Sr2PbSiCl2 (C2/c)

Sr2PbSiCl2 was built from Sr3SiCl2 (Immm; itself a constructed crystal) by replacing 33.3% of the Sr by Pb in an ordered pattern.

Method
We optimised the atoms and lattice with plane-wave r2SCAN, keeping the symmetry. For comparison we relaxed it with the hybrid HSE06, PBEsol and the machine-learned potential PET-MAD-S 1.6.

Computing times, on virtual CPUs of a shared AMD EPYC server
Method | k-points | One run
r2SCAN | 5×4×5 | 1.8 min on 1 CPU
PBEsol | 5×4×5 | 68 s on 1 CPU
r2SCAN+SOC | 5×4×5 | 70 s on 4 CPUs
HISS | 5×4×5 | 84 s on 6 CPUs
HSE06 | 5×4×5 | 86 s on 6 CPUs
PET-MAD-S 1.6 | n/a | under 1 s on 1 CPU
One run is the wall time to compute the 12-atom cell from scratch, at fixed geometry with those k-points, plus any analysis of its bands, orbitals and charges, which differs between methods.

Properties
Property | r2SCAN | HSE06 | PBEsol | PET-MAD-S 1.6
Formation energy (eV/atom) | −1.430 | −1.291 | −1.247 | −1.455
Volume per atom (Å³) | 31.63 | 31.75 | 30.28 | 31.38
Bulk modulus (GPa) | n/a | 24 | 26 | 28
Shear modulus (GPa) | n/a | 10 | 7 | 12
Debye temperature from elasticity (K) | n/a | 165 | 137 | 176

It has no band gap in r2SCAN. It has none in HISS or HSE06 either.

Stability
At 0 K, r2SCAN finds no imaginary vibration at the zone centre.

Structure
data_Sr2PbSiCl2
_symmetry_space_group_name_H-M 'C2/c'
_symmetry_Int_Tables_number 15
_cell_length_a 8.076
_cell_length_b 13.167
_cell_length_c 7.756
_cell_angle_alpha 90
_cell_angle_beta 113.04
_cell_angle_gamma 90
loop_
_atom_site_label
_atom_site_fract_x
_atom_site_fract_y
_atom_site_fract_z
Si1 0.25 0.75 0
Cl1 0.3077 0.4013 0.0059
Sr1 0 0.7283 0.25
Sr2 0 0.0812 0.25
Pb1 0 0.3696 0.25

Sr has 4 Cl at 2.97 to 3.05 and 2 Si at 3.12 to 3.31 Å.